Relaxed surfaces of Sr5Ge3 (I4/mcm)

Miller indices refer to the conventional cell with roughly a = 8.1 Å, c = 15.8 Å. A slab's termination, or an adsorbate's site, needn't be the most stable one. Unless it was free, the lattice is the bulk crystal's, which may come from another functional.

A (112) slab with Ge2Sr2 beyond the crystal's formula (14 Ge and 22 Sr atoms), relaxed in r2SCAN:
36
Lattice="9.7843 0 0 0 11.5382 0 0 0 26.0048" pbc="T T F"
Sr 4.483 3.044 7.744
Sr 8.306 7.168 8.711
Sr 7.226 11.153 8.678
Ge 5.639 5.645 8.798
Sr 2.731 10.708 9.329
Sr 2.725 6.565 9.372
Ge 5.413 8.463 9.525
Sr 7.687 3.245 10.185
Ge 4.787 1.53 10.44
Ge 9.547 0.139 10.822
Ge 4.641 4.149 10.79
Sr 1.656 2.863 10.959
Ge 9.78 5.665 10.973
Ge 3.826 8.684 11.626
Sr 6.457 6.539 11.918
Sr 6.463 10.618 12.079
Sr 0.559 8.677 12.195
Sr 2.981 0 13.002
Sr 2.981 5.769 13.002
Sr 5.404 2.861 13.81
Sr 9.283 0.92 13.926
Sr 9.29 4.999 14.087
Ge 2.136 2.854 14.379
Ge 5.966 5.873 15.031
Sr 4.307 8.675 15.046
Ge 1.321 7.389 15.215
Ge 6.2 11.399 15.183
Ge 1.175 10.009 15.565
Sr 8.06 8.293 15.82
Ge 0.549 3.075 16.48
Sr 3.237 4.973 16.633
Sr 3.231 0.83 16.675
Ge 0.324 5.893 17.207
Sr 8.521 0.385 17.326
Sr 7.441 4.37 17.294
Sr 1.479 8.494 18.26

A (112) slab with Sr4 beyond the crystal's formula (12 Ge and 24 Sr atoms), relaxed in r2SCAN:
36
Lattice="9.7843 0 0 0 11.5382 0 0 0 26.0048" pbc="T T F"
Sr 4.146 2.885 7.61
Sr 6.698 5.916 8.325
Sr 6.698 11.392 8.325
Sr 2.825 6.63 9.382
Sr 8.912 8.654 9.42
Sr 2.825 10.677 9.382
Ge 5.551 8.654 9.556
Sr 7.707 2.885 10.434
Ge 4.698 1.557 10.454
Ge 4.698 4.212 10.454
Ge 9.535 0.005 10.76
Ge 9.535 5.764 10.76
Sr 1.656 2.885 10.911
Ge 3.852 8.654 11.712
Sr 6.461 6.619 11.986
Sr 6.461 10.689 11.986
Sr 0.751 8.654 12.55
Sr 2.981 0 13.002
Sr 2.981 5.769 13.002
Sr 5.211 2.885 13.454
Sr 9.285 0.85 14.019
Sr 9.285 4.92 14.019
Ge 2.11 2.885 14.293
Sr 4.306 8.654 15.093
Ge 6.211 5.774 15.245
Ge 6.211 11.533 15.245
Ge 1.265 7.326 15.551
Sr 8.039 8.654 15.571
Ge 1.265 9.981 15.551
Ge 0.411 2.885 16.449
Sr 3.138 0.861 16.623
Sr 6.835 2.885 16.585
Sr 3.138 4.908 16.623
Sr 9.049 0.146 17.68
Sr 9.049 5.623 17.68
Sr 1.817 8.654 18.395

A (112) slab (18 Ge and 30 Sr atoms), relaxed in r2SCAN:
48
Lattice="9.7843 0 0 0 11.5382 0 0 0 29.3787" pbc="T T F"
Sr 0.497 0.081 8.053
Sr 2.128 3.588 8.44
Sr 6.614 5.004 8.734
Sr 6.249 0.822 8.765
Ge 8.925 2.762 8.942
Sr 1.249 8.278 9.631
Ge 8.182 9.965 9.881
Ge 3.136 0.008 10.019
Ge 8.071 7.419 10.155
Ge 3.346 5.786 10.271
Sr 5.092 8.687 10.256
Ge 7.311 2.878 11.033
Sr 0.02 4.983 11.26
Sr 0.102 0.84 11.426
Sr 4.132 2.846 11.692
Sr 6.269 5.8 12.323
Sr 6.438 11.515 12.367
Sr 8.665 8.633 13.042
Sr 2.882 6.586 13.423
Sr 2.921 10.697 13.385
Ge 5.47 8.656 13.628
Sr 7.673 2.918 14.309
Ge 9.56 0.016 14.667
Ge 4.683 1.579 14.66
Ge 4.681 4.19 14.719
Ge 9.588 5.753 14.712
Sr 1.691 2.851 15.07
Ge 3.893 8.651 15.75
Sr 6.443 6.611 15.993
Sr 6.482 10.721 15.956
Sr 0.699 8.675 16.337
Sr 2.926 5.793 17.012
Sr 3.094 11.507 17.056
Sr 5.232 2.923 17.686
Sr 9.262 4.929 17.952
Sr 9.343 0.786 18.119
Ge 2.053 2.891 18.345
Sr 4.271 8.62 19.123
Ge 6.018 11.521 19.108
Ge 1.293 9.888 19.224
Ge 6.228 5.761 19.36
Ge 1.182 7.342 19.498
Sr 8.115 9.03 19.747
Ge 0.439 3.007 20.436
Sr 2.75 0.765 20.645
Sr 3.115 4.947 20.614
Sr 7.236 2.182 20.939
Sr 8.867 5.689 21.325

A (112) slab (36 Ge and 60 Sr atoms), relaxed in r2SCAN:
96
Lattice="9.7843 0 0 0 23.0764 0 0 0 29.3787" pbc="T T F"
Sr 6.835 5.866 7.99
Sr 6.835 22.98 7.99
Sr 8.51 9.375 8.434
Sr 8.51 19.47 8.434
Sr 2.844 6.635 8.743
Sr 2.844 22.211 8.743
Sr 3.135 10.801 8.763
Sr 3.135 18.045 8.763
Ge 5.504 8.58 8.913
Ge 5.504 20.265 8.913
Sr 7.538 14.423 9.554
Ge 4.799 1.551 9.874
Ge 4.799 4.219 9.874
Sr 7.759 2.885 10.043
Ge 9.527 5.837 9.985
Ge 9.527 23.009 9.985
Sr 1.797 2.885 10.134
Ge 4.635 13.193 10.176
Ge 4.635 15.653 10.176
Ge 9.663 11.603 10.286
Ge 9.663 17.243 10.286
Sr 1.605 14.423 10.364
Ge 3.902 8.675 11.024
Ge 3.902 20.17 11.024
Sr 6.433 10.813 11.209
Sr 6.433 18.032 11.209
Sr 6.47 6.663 11.413
Sr 6.47 22.182 11.413
Sr 0.713 8.674 11.692
Sr 0.713 20.171 11.692
Sr 2.988 5.773 12.319
Sr 2.988 23.073 12.319
Sr 2.897 11.574 12.375
Sr 2.897 17.271 12.375
Sr 5.223 2.885 12.921
Sr 5.252 14.423 13.175
Sr 9.299 0.818 13.361
Sr 9.299 4.951 13.361
Ge 2.074 2.885 13.517
Sr 9.252 12.366 13.461
Sr 9.252 16.48 13.461
Ge 2.035 14.423 13.724
Sr 4.28 8.676 14.305
Sr 4.28 20.17 14.305
Ge 6.157 5.791 14.653
Ge 1.271 7.352 14.653
Ge 1.289 9.955 14.726
Ge 6.188 11.516 14.725
Ge 6.188 17.33 14.725
Ge 1.289 18.891 14.726
Ge 1.271 21.493 14.653
Ge 6.157 23.054 14.653
Sr 8.065 8.631 15.074
Sr 8.065 20.214 15.074
Ge 0.526 2.885 15.655
Sr 3.093 0.827 15.918
Sr 3.093 4.942 15.918
Ge 0.487 14.423 15.862
Sr 3.046 12.356 16.018
Sr 3.046 16.489 16.018
Sr 7.093 2.885 16.204
Sr 7.121 14.423 16.457
Sr 9.448 0.036 17.004
Sr 9.448 5.733 17.004
Sr 9.357 11.534 17.06
Sr 9.357 17.311 17.06
Sr 1.848 8.633 17.686
Sr 1.848 20.212 17.686
Sr 5.875 10.644 17.966
Sr 5.875 18.202 17.966
Sr 5.911 6.494 18.17
Sr 5.911 22.351 18.17
Ge 8.443 8.632 18.355
Ge 8.443 20.213 18.355
Sr 0.955 2.885 19.014
Ge 2.682 0.065 19.092
Ge 2.682 5.704 19.092
Ge 7.71 1.655 19.203
Ge 7.71 4.115 19.203
Sr 0.764 14.423 19.245
Sr 4.586 14.423 19.336
Ge 2.818 11.47 19.393
Ge 2.818 17.375 19.393
Ge 7.545 13.089 19.504
Ge 7.545 15.757 19.504
Sr 4.807 2.885 19.824
Ge 6.841 8.727 20.465
Ge 6.841 20.118 20.465
Sr 9.21 6.507 20.616
Sr 9.501 10.673 20.636
Sr 9.501 18.173 20.636
Sr 9.21 22.339 20.616
Sr 3.835 7.932 20.945
Sr 3.835 20.914 20.945
Sr 5.51 11.442 21.389
Sr 5.51 17.404 21.389

A (112) slab with Sr2 beyond the crystal's formula (36 Ge and 62 Sr atoms), relaxed in r2SCAN:
98
Lattice="11.5382 0 0 0 19.5687 0 0 0 29.3787" pbc="T T F"
Sr 5.73 3.147 7.87
Sr 11.511 3.195 7.851
Sr 11.399 12.546 8.09
Sr 7.699 11.161 8.304
Sr 8.614 0.917 8.641
Sr 6.548 16.285 8.665
Sr 10.715 16.618 8.734
Ge 8.634 4.238 8.828
Sr 6.591 6.927 8.779
Sr 10.697 7.07 8.75
Ge 8.761 13.998 8.984
Sr 3.205 11.921 9.717
Ge 4.191 5.037 9.905
Ge 1.544 5.052 9.897
Ge 1.557 14.771 9.884
Ge 11.481 0.284 10.036
Ge 5.765 0.313 10.062
Sr 2.849 2.07 10.056
Ge 0.122 10.029 10.119
Sr 2.869 8.074 10.236
Ge 4.119 14.897 10.154
Sr 2.876 17.859 10.181
Ge 5.727 9.848 10.284
Ge 8.669 5.907 10.982
Ge 8.649 15.667 11.027
Sr 6.549 13.159 11.297
Sr 10.689 3.345 11.372
Sr 6.596 3.371 11.382
Sr 10.712 13.089 11.459
Sr 8.703 9.139 11.672
Sr 8.657 18.8 11.792
Sr 0.019 6.823 12.337
Sr 5.761 6.916 12.324
Sr 0.046 16.586 12.324
Sr 5.719 16.681 12.292
Sr 2.903 4.587 12.976
Sr 2.892 14.299 13.064
Sr 0.825 0.509 13.431
Sr 4.931 0.533 13.429
Sr 0.855 10.284 13.411
Sr 4.947 10.311 13.441
Ge 2.881 7.714 13.627
Ge 2.893 17.518 13.606
Sr 8.648 5.52 14.292
Sr 8.626 15.293 14.314
Ge 5.792 3.615 14.674
Ge 11.496 3.631 14.655
Ge 7.351 8.498 14.715
Ge 9.957 8.51 14.664
Ge 5.812 13.377 14.723
Ge 11.515 13.393 14.704
Ge 7.337 18.298 14.693
Ge 9.971 18.279 14.685
Sr 8.681 1.715 15.065
Sr 8.659 11.488 15.087
Ge 2.888 9.294 15.751
Ge 2.876 19.059 15.773
Sr 0.822 6.697 15.938
Sr 4.944 16.499 15.948
Sr 4.914 6.724 15.967
Sr 0.838 16.475 15.95
Sr 2.877 2.709 16.315
Sr 2.866 12.422 16.403
Sr 5.75 10.185 17.041
Sr 0.051 0.327 17.087
Sr 5.723 0.422 17.055
Sr 0.008 10.092 17.055
Sr 8.65 17.777 17.587
Sr 8.604 7.869 17.707
Sr 6.595 3.92 17.919
Sr 10.712 13.638 17.997
Sr 6.618 13.663 18.006
Sr 10.758 3.849 18.082
Ge 8.659 1.341 18.352
Ge 8.638 11.101 18.397
Ge 0.042 7.16 19.095
Sr 2.9 8.934 19.143
Ge 1.65 2.111 19.225
Sr 2.893 18.718 19.198
Ge 5.647 6.979 19.26
Sr 2.92 14.938 19.322
Ge 0.005 16.695 19.317
Ge 5.826 16.724 19.342
Ge 4.212 2.237 19.494
Ge 1.579 11.971 19.474
Ge 4.225 11.956 19.481
Sr 2.564 5.087 19.662
Ge 8.546 3.01 20.395
Sr 6.592 0.39 20.644
Sr 6.61 9.938 20.628
Sr 10.716 10.081 20.599
Ge 8.674 12.77 20.55
Sr 10.759 0.723 20.714
Sr 8.693 16.091 20.738
Sr 9.608 5.848 21.074
Sr 5.908 4.462 21.289
Sr 5.796 13.813 21.528
Sr 0.039 13.861 21.509

A (112) slab with Sr6 beyond the crystal's formula (24 Ge and 46 Sr atoms), relaxed in r2SCAN:
70
Lattice="11.5382 0 0 0 19.5687 0 0 0 26.0048" pbc="T T F"
Sr 2.885 5.624 7.598
Sr 5.926 3.076 8.296
Sr 11.381 3.076 8.296
Sr 0.016 12.874 8.519
Sr 5.753 12.874 8.519
Sr 8.654 0.869 9.425
Sr 6.634 6.962 9.389
Sr 10.673 6.962 9.389
Sr 8.654 10.72 9.398
Sr 6.611 16.72 9.399
Sr 10.697 16.72 9.399
Ge 8.654 4.249 9.532
Ge 8.654 13.994 9.534
Sr 2.885 2.069 10.399
Ge 1.555 5.095 10.433
Ge 4.214 5.095 10.433
Ge 1.548 14.817 10.534
Ge 4.221 14.817 10.534
Ge 0.035 0.243 10.682
Ge 5.734 0.243 10.682
Sr 2.885 11.835 10.7
Ge 5.789 10.041 10.772
Ge 11.518 10.041 10.772
Sr 2.885 17.827 10.779
Sr 2.885 8.119 10.889
Ge 8.654 5.93 11.718
Ge 8.654 15.711 11.687
Sr 6.616 3.326 11.951
Sr 10.691 3.326 11.951
Sr 6.646 13.114 12.066
Sr 10.661 13.114 12.066
Sr 8.654 18.791 12.531
Sr 8.654 9.04 12.553
Sr 0 6.803 13.002
Sr 5.769 6.803 13.002
Sr 0 16.588 13.002
Sr 5.769 16.588 13.002
Sr 2.885 4.567 13.452
Sr 2.885 14.384 13.474
Sr 0.877 0.493 13.939
Sr 4.892 0.493 13.939
Sr 0.847 10.28 14.054
Sr 4.922 10.28 14.054
Ge 2.885 7.677 14.287
Ge 2.885 17.464 14.318
Sr 8.654 5.488 15.115
Ge 0.02 3.565 15.233
Ge 5.749 3.565 15.233
Sr 8.654 15.348 15.225
Sr 8.654 1.772 15.305
Ge 5.804 13.363 15.323
Ge 11.503 13.363 15.323
Ge 7.317 18.358 15.471
Ge 9.99 18.358 15.471
Ge 7.324 8.512 15.572
Ge 9.983 8.512 15.572
Sr 8.654 11.537 15.606
Ge 2.885 9.358 16.473
Ge 2.885 19.181 16.47
Sr 2.885 2.887 16.607
Sr 0.865 6.644 16.615
Sr 4.904 6.644 16.615
Sr 2.885 12.738 16.58
Sr 0.842 16.455 16.606
Sr 4.927 16.455 16.606
Sr 5.785 0.732 17.486
Sr 11.522 0.732 17.486
Sr 0.157 10.531 17.709
Sr 5.612 10.531 17.709
Sr 8.654 7.983 18.407

A (112) slab with Sr2 beyond the crystal's formula (18 Ge and 32 Sr atoms), relaxed in r2SCAN:
50
Lattice="9.7843 0 0 0 11.5382 0 0 0 29.3787" pbc="T T F"
Sr 0.27 5.803 7.858
Sr 0.27 11.504 7.858
Sr 2.436 2.885 8.649
Sr 6.235 0.832 8.754
Ge 8.956 2.885 8.842
Sr 6.235 4.937 8.754
Ge 8.138 7.33 9.916
Ge 8.138 9.978 9.916
Ge 3.113 0.019 10.028
Ge 3.113 5.75 10.028
Sr 1.333 8.654 10.07
Sr 5.119 8.654 10.183
Ge 7.28 2.885 10.994
Sr 0.061 0.846 11.391
Sr 0.061 4.923 11.391
Sr 4.129 2.885 11.813
Sr 6.363 5.801 12.344
Sr 6.363 11.506 12.344
Sr 8.632 8.654 13.012
Sr 2.878 6.61 13.412
Sr 2.878 10.697 13.412
Ge 5.453 8.654 13.606
Sr 7.681 2.885 14.329
Ge 9.574 0.032 14.689
Ge 4.682 1.565 14.689
Ge 4.682 4.204 14.689
Ge 9.574 5.737 14.689
Sr 1.683 2.885 15.05
Ge 3.911 8.654 15.773
Sr 6.486 6.61 15.967
Sr 6.486 10.697 15.967
Sr 0.731 8.654 16.366
Sr 3.001 5.801 17.035
Sr 3.001 11.506 17.035
Sr 5.235 2.885 17.566
Sr 9.303 0.846 17.988
Sr 9.303 4.923 17.988
Ge 2.083 2.885 18.385
Sr 4.245 8.654 19.196
Sr 8.031 8.654 19.309
Ge 6.251 0.019 19.351
Ge 6.251 5.75 19.351
Ge 1.225 7.33 19.463
Ge 1.225 9.978 19.463
Ge 0.408 2.885 20.537
Sr 3.128 0.832 20.625
Sr 3.128 4.937 20.625
Sr 6.928 2.885 20.73
Sr 9.093 5.803 21.521
Sr 9.093 11.504 21.521

A (112) slab with Ge3Sr3 beyond the crystal's formula (36 Ge and 58 Sr atoms), relaxed in r2SCAN:
94
Lattice="11.5382 0 0 0 19.5687 0 0 0 29.3787" pbc="T T F"
Sr 0.042 19.125 8.077
Sr 2.954 7.659 8.481
Sr 3.456 17.446 8.506
Sr 0.801 13.26 8.744
Sr 4.98 3.252 8.783
Sr 0.773 3.515 8.825
Sr 5.036 13.185 8.754
Ge 2.897 10.802 8.877
Ge 2.738 0.889 8.963
Sr 8.682 8.633 9.423
Sr 8.191 18.365 9.564
Ge 9.919 1.605 9.911
Ge 0.094 16.459 9.985
Ge 7.453 11.551 10.085
Ge 9.914 11.556 10.065
Ge 7.383 1.734 10.173
Ge 0.061 6.501 10.162
Ge 5.685 6.476 10.158
Sr 8.634 4.729 10.293
Sr 8.715 14.562 10.316
Ge 5.756 16.249 10.263
Sr 0.777 9.651 11.008
Sr 5.034 9.677 11.039
Ge 2.898 12.253 11.018
Ge 2.866 2.459 11.073
Sr 4.952 19.546 11.281
Sr 0.819 19.5 11.459
Sr 2.881 5.63 11.72
Sr 2.845 15.419 11.722
Sr 11.505 3.427 12.374
Sr 5.784 3.466 12.378
Sr 0.007 13.045 12.424
Sr 5.793 13.213 12.355
Sr 8.642 1.126 13.044
Sr 8.636 10.871 13.067
Sr 6.578 6.909 13.364
Sr 10.733 6.909 13.36
Sr 10.71 16.631 13.368
Sr 6.576 16.669 13.403
Ge 8.645 4.319 13.649
Ge 8.668 14.109 13.628
Sr 2.921 11.869 14.277
Sr 2.896 2.1 14.369
Ge 0.009 10.028 14.639
Ge 5.76 0.177 14.739
Ge 11.515 0.193 14.709
Ge 1.582 5.094 14.682
Ge 4.187 5.111 14.697
Ge 5.792 10.012 14.669
Ge 1.581 14.891 14.668
Ge 4.188 14.883 14.711
Sr 2.873 8.105 15.009
Sr 2.848 17.905 15.102
Ge 8.663 5.886 15.73
Ge 8.639 15.665 15.751
Sr 6.574 3.295 16.019
Sr 10.73 3.296 16.015
Sr 6.597 13.142 16.011
Sr 10.732 13.105 15.976
Sr 8.666 9.079 16.334
Sr 8.671 18.903 16.312
Sr 11.523 6.739 17.001
Sr 5.802 6.778 17.005
Sr 11.514 16.56 17.023
Sr 5.762 16.729 16.954
Sr 2.888 4.575 17.658
Sr 2.924 14.355 17.657
Sr 4.95 10.273 17.92
Sr 0.817 10.227 18.097
Sr 0.735 0.527 18.34
Ge 2.903 7.745 18.305
Sr 4.992 0.554 18.37
Ge 2.871 17.52 18.36
Sr 8.673 5.476 19.085
Ge 0.013 13.524 19.116
Sr 8.593 15.212 19.063
Ge 0.084 3.728 19.221
Ge 5.708 3.704 19.217
Ge 9.924 8.471 19.206
Ge 7.393 18.217 19.313
Ge 9.854 18.223 19.294
Ge 5.675 13.315 19.394
Ge 7.389 8.6 19.468
Sr 9.116 11.409 19.814
Sr 8.625 1.572 19.956
Ge 3.032 9.316 20.416
Ge 2.872 18.972 20.502
Sr 4.996 6.689 20.553
Sr 0.789 6.953 20.596
Sr 4.968 16.514 20.635
Sr 0.733 16.589 20.625
Sr 2.815 2.546 20.897
Sr 2.313 12.328 20.872
Sr 5.727 10.649 21.301

A (112) slab with GeSr beyond the crystal's formula (16 Ge and 26 Sr atoms), relaxed in r2SCAN:
42
Lattice="9.7843 0 0 0 11.5382 0 0 0 27.3159" pbc="T T F"
Sr 6.049 0.612 7.814
Sr 6.049 5.157 7.814
Sr 1.246 8.654 8.478
Ge 8.035 7.414 9.019
Ge 8.035 9.894 9.019
Ge 3.275 5.915 9.331
Ge 3.275 11.393 9.331
Sr 5.023 8.654 9.424
Ge 7.287 2.885 9.745
Sr 0.124 0.759 9.841
Sr 0.124 5.01 9.841
Sr 4.001 2.885 10.489
Sr 6.384 0.038 11.33
Sr 6.384 5.731 11.33
Sr 8.699 8.654 12.007
Sr 2.829 6.551 12.391
Sr 2.829 10.756 12.391
Ge 5.495 8.654 12.675
Sr 7.741 2.885 13.153
Ge 9.574 0.025 13.658
Ge 4.682 1.644 13.658
Ge 4.682 4.125 13.658
Ge 9.574 5.744 13.658
Sr 1.623 2.885 14.162
Ge 3.868 8.654 14.641
Sr 6.535 6.551 14.925
Sr 6.535 10.756 14.925
Sr 0.665 8.654 15.309
Sr 2.979 0.038 15.985
Sr 2.979 5.731 15.985
Sr 5.363 2.885 16.827
Sr 9.24 0.759 17.475
Sr 9.24 5.01 17.475
Ge 2.077 2.885 17.571
Sr 4.341 8.654 17.891
Ge 6.089 5.915 17.985
Ge 6.089 11.393 17.985
Ge 1.329 7.414 18.297
Ge 1.329 9.894 18.297
Sr 8.117 8.654 18.838
Sr 3.315 0.612 19.502
Sr 3.315 5.157 19.502

A (112) slab with Sr10 beyond the crystal's formula (24 Ge and 50 Sr atoms), relaxed in r2SCAN:
74
Lattice="11.5382 0 0 0 19.5687 0 0 0 26.782" pbc="T T F"
Sr 1.985 0.652 7.086
Sr 9.239 1.418 8.123
Sr 8.718 12.139 8.063
Sr 10.6 16.595 8.058
Sr 0.041 9.334 8.812
Sr 5.739 9.415 8.802
Sr 5.855 18.876 8.799
Sr 4.986 3.505 9.695
Sr 2.681 17.183 9.662
Sr 0.854 3.522 9.768
Sr 2.902 7.269 9.842
Sr 0.856 13.191 9.776
Sr 4.901 13.326 9.782
Ge 3.047 0.928 9.893
Ge 2.895 10.552 9.932
Ge 7.347 1.67 10.8
Ge 9.962 11.415 10.912
Ge 7.327 11.454 10.878
Sr 8.663 8.444 11.002
Sr 8.787 18.33 10.987
Ge 9.954 1.813 11.073
Ge 11.503 16.207 11.133
Ge 5.661 16.395 11.133
Ge 0.013 6.645 11.201
Ge 5.78 6.635 11.159
Sr 8.663 4.725 11.288
Sr 8.62 14.488 11.295
Ge 2.912 2.497 12.057
Ge 2.9 12.257 12.092
Sr 0.802 19.533 12.055
Sr 0.829 9.693 12.409
Sr 4.921 9.697 12.414
Sr 4.937 19.501 12.352
Sr 2.879 15.388 12.827
Sr 2.889 5.58 12.887
Sr 0 3.402 13.391
Sr 5.769 3.402 13.391
Sr 0 13.186 13.391
Sr 5.769 13.186 13.391
Sr 8.649 1.223 13.895
Sr 8.659 10.984 13.955
Sr 6.601 6.871 14.43
Sr 6.618 16.675 14.368
Sr 10.709 16.679 14.372
Ge 8.626 4.306 14.725
Sr 10.736 6.838 14.727
Ge 8.639 14.115 14.69
Sr 2.875 2.078 15.494
Sr 2.918 11.884 15.487
Ge 5.759 0.168 15.623
Ge 11.526 0.158 15.581
Ge 5.878 9.977 15.649
Ge 0.035 10.165 15.649
Ge 1.585 4.991 15.709
Sr 2.751 8.042 15.795
Sr 2.875 17.928 15.78
Ge 4.212 14.918 15.904
Ge 1.577 14.957 15.87
Ge 4.191 5.133 15.982
Ge 8.492 5.875 16.889
Ge 8.643 15.82 16.85
Sr 8.636 19.103 16.94
Sr 10.684 3.281 17.014
Sr 6.637 13.046 17
Sr 10.682 13.181 17.006
Sr 6.552 3.298 17.087
Sr 8.858 9.188 17.12
Sr 5.683 7.496 17.983
Sr 5.799 16.957 17.98
Sr 11.497 17.038 17.97
Sr 2.299 5.385 18.659
Sr 0.938 9.777 18.724
Sr 2.82 14.233 18.719
Sr 9.553 6.151 19.696

A (112) slab with Ge3Sr3 beyond the crystal's formula (18 Ge and 28 Sr atoms), relaxed in r2SCAN:
46
Lattice="9.7843 0 0 0 11.5382 0 0 0 28.093" pbc="T T F"
Sr 5.492 8.654 7.859
Sr 9.715 6.522 8.14
Sr 9.715 10.785 8.14
Ge 2.354 8.654 8.273
Sr 4.522 2.885 8.768
Ge 1.618 1.658 9.451
Ge 1.618 4.111 9.451
Ge 6.661 5.855 9.516
Ge 6.661 11.452 9.516
Sr 8.375 2.885 9.699
Sr 3.501 6.522 10.423
Ge 0.932 8.654 10.406
Sr 3.501 10.785 10.423
Sr 7.539 8.654 11.092
Sr 0.011 0.005 11.756
Sr 0.011 5.764 11.756
Sr 2.303 2.885 12.432
Sr 6.286 0.799 12.716
Sr 6.286 4.97 12.716
Ge 8.854 2.885 13.003
Sr 1.323 8.654 13.685
Ge 3.191 0.024 14.047
Ge 3.191 5.746 14.047
Ge 8.084 7.354 14.047
Ge 8.084 9.953 14.047
Sr 5.059 8.654 14.408
Ge 7.313 2.885 15.09
Sr 0.097 0.799 15.377
Sr 0.097 4.97 15.377
Sr 4.08 2.885 15.661
Sr 6.372 0.005 16.337
Sr 6.372 5.764 16.337
Sr 8.628 8.654 17.001
Sr 2.881 6.522 17.67
Ge 5.451 8.654 17.687
Sr 2.881 10.785 17.67
Sr 7.792 2.885 18.394
Ge 4.765 1.658 18.642
Ge 4.765 4.111 18.642
Ge 9.506 5.855 18.577
Ge 9.506 11.452 18.577
Sr 1.861 2.885 19.325
Ge 4.029 8.654 19.82
Sr 6.452 6.522 19.953
Sr 6.452 10.785 19.953
Sr 0.89 8.654 20.234

A (112) slab with Ge2 beyond the crystal's formula (20 Ge and 30 Sr atoms), relaxed in r2SCAN:
50
Lattice="9.7843 0 0 0 11.5382 0 0 0 29.3787" pbc="T T F"
Sr 1.931 1.51 8.176
Sr 0.672 5.411 8.158
Ge 9.102 11.474 8.285
Sr 6.14 0.789 8.723
Sr 6.171 4.973 8.711
Ge 8.842 2.624 8.928
Sr 1.242 9.085 9.494
Ge 8.198 7.342 9.842
Ge 3.153 5.89 10.106
Ge 8.02 9.983 10.088
Sr 5.05 8.621 10.287
Ge 3.402 11.46 10.357
Ge 7.268 2.92 10.981
Sr 0.063 0.781 11.426
Sr 0.055 4.942 11.511
Sr 3.998 2.936 11.612
Sr 6.233 0.014 12.344
Sr 6.327 5.779 12.302
Sr 8.658 8.649 12.989
Sr 2.89 6.628 13.402
Sr 2.888 10.706 13.464
Ge 5.48 8.641 13.625
Sr 7.648 2.872 14.306
Ge 4.68 4.184 14.631
Ge 9.585 0.024 14.711
Ge 4.684 1.585 14.748
Ge 9.563 5.746 14.668
Sr 1.716 2.897 15.073
Ge 3.884 8.666 15.754
Sr 6.476 6.601 15.915
Sr 6.474 10.68 15.977
Sr 0.706 8.658 16.39
Sr 3.131 5.755 17.035
Sr 3.037 11.528 17.077
Sr 5.366 2.833 17.767
Sr 9.309 0.827 17.868
Sr 9.301 4.988 17.952
Ge 2.096 2.849 18.398
Ge 5.961 5.847 19.022
Sr 4.314 8.686 19.092
Ge 1.344 7.324 19.29
Ge 6.211 11.418 19.273
Ge 1.165 9.966 19.536
Sr 8.122 8.222 19.885
Ge 0.521 3.145 20.45
Sr 3.192 0.796 20.667
Sr 3.223 4.98 20.656
Ge 0.262 5.833 21.093
Sr 8.691 0.358 21.22
Sr 7.432 4.259 21.202

A (112) slab with Ge9Sr3 beyond the crystal's formula (42 Ge and 58 Sr atoms), relaxed in r2SCAN:
100
Lattice="11.5382 0 0 0 19.5687 0 0 0 29.3787" pbc="T T F"
Sr 3.93 17.687 8.031
Sr 5.441 9.071 8.146
Ge 0.083 0.44 8.216
Sr 1.525 7.87 8.191
Ge 11.512 10.55 8.226
Sr 5.086 3.393 8.728
Sr 0.791 3.466 8.737
Sr 4.985 13.255 8.735
Sr 0.769 13.553 8.705
Ge 0.865 17.596 8.732
Ge 2.613 10.779 8.904
Ge 2.658 0.794 9.012
Sr 8.898 18.428 9.315
Sr 9.143 8.562 9.439
Ge 7.355 11.334 9.835
Ge 7.494 1.672 10.038
Ge 5.87 6.583 10.057
Ge 10.001 11.594 10.064
Ge 5.766 16.221 10.144
Ge 10.093 1.672 10.168
Sr 8.651 4.707 10.299
Ge 11.488 6.355 10.333
Sr 8.545 14.523 10.316
Ge 11.227 16.314 10.467
Ge 2.919 2.437 10.996
Ge 2.856 12.348 10.973
Sr 5.091 19.455 11.142
Sr 0.771 9.746 11.406
Sr 4.91 9.74 11.475
Sr 0.779 19.46 11.495
Sr 2.966 5.723 11.574
Sr 2.871 15.598 11.607
Sr 5.728 13.256 12.292
Sr 5.816 3.325 12.359
Sr 0.037 3.52 12.363
Sr 11.528 13.339 12.351
Sr 8.64 10.902 12.943
Sr 8.708 1.092 13.04
Sr 6.609 6.854 13.36
Sr 10.703 6.873 13.433
Sr 6.603 16.686 13.392
Ge 8.645 4.293 13.637
Ge 8.647 14.108 13.61
Sr 10.683 16.72 13.564
Sr 2.903 2.117 14.32
Sr 2.83 11.915 14.301
Ge 5.761 0.196 14.646
Ge 4.18 5.103 14.623
Ge 5.714 10.024 14.592
Ge 0.008 10.009 14.733
Ge 1.589 14.913 14.714
Ge 4.18 14.86 14.664
Ge 0.055 0.181 14.787
Ge 1.589 5.102 14.756
Sr 2.866 8.088 15.059
Sr 2.939 17.858 15.077
Ge 8.663 5.912 15.741
Sr 6.624 13.054 15.814
Ge 8.661 15.666 15.769
Sr 6.604 3.331 15.946
Sr 10.698 3.35 16.018
Sr 10.705 13.088 15.986
Sr 8.6 9.113 16.338
Sr 8.667 18.872 16.436
Sr 5.732 6.685 17.016
Sr 11.491 6.88 17.02
Sr 5.779 16.435 17.027
Sr 0.041 16.518 17.087
Sr 2.803 4.482 17.805
Sr 2.898 14.175 17.772
Sr 0.859 0.465 17.903
Sr 4.991 10.313 17.884
Sr 4.998 0.459 17.972
Sr 0.678 10.318 18.236
Ge 2.851 7.768 18.383
Ge 2.913 17.425 18.406
Ge 6.08 13.46 18.912
Ge 5.82 3.85 19.046
Sr 8.656 5.498 19.08
Sr 8.762 15.251 19.062
Ge 7.215 8.533 19.21
Ge 0.003 13.552 19.234
Ge 11.437 3.622 19.322
Ge 9.813 8.533 19.341
Ge 7.307 18.18 19.315
Ge 9.952 18.44 19.543
Sr 8.164 1.643 19.94
Sr 8.409 11.346 20.064
Ge 3.111 9.411 20.367
Ge 3.156 18.995 20.475
Sr 4.979 6.739 20.642
Ge 4.904 12.178 20.646
Sr 0.784 16.519 20.644
Sr 0.683 6.812 20.65
Sr 5 16.22 20.674
Sr 0.329 1.134 21.232
Sr 4.244 2.335 21.188
Ge 5.687 9.765 21.163
Ge 5.795 19.224 21.153
Sr 1.839 12.087 21.347
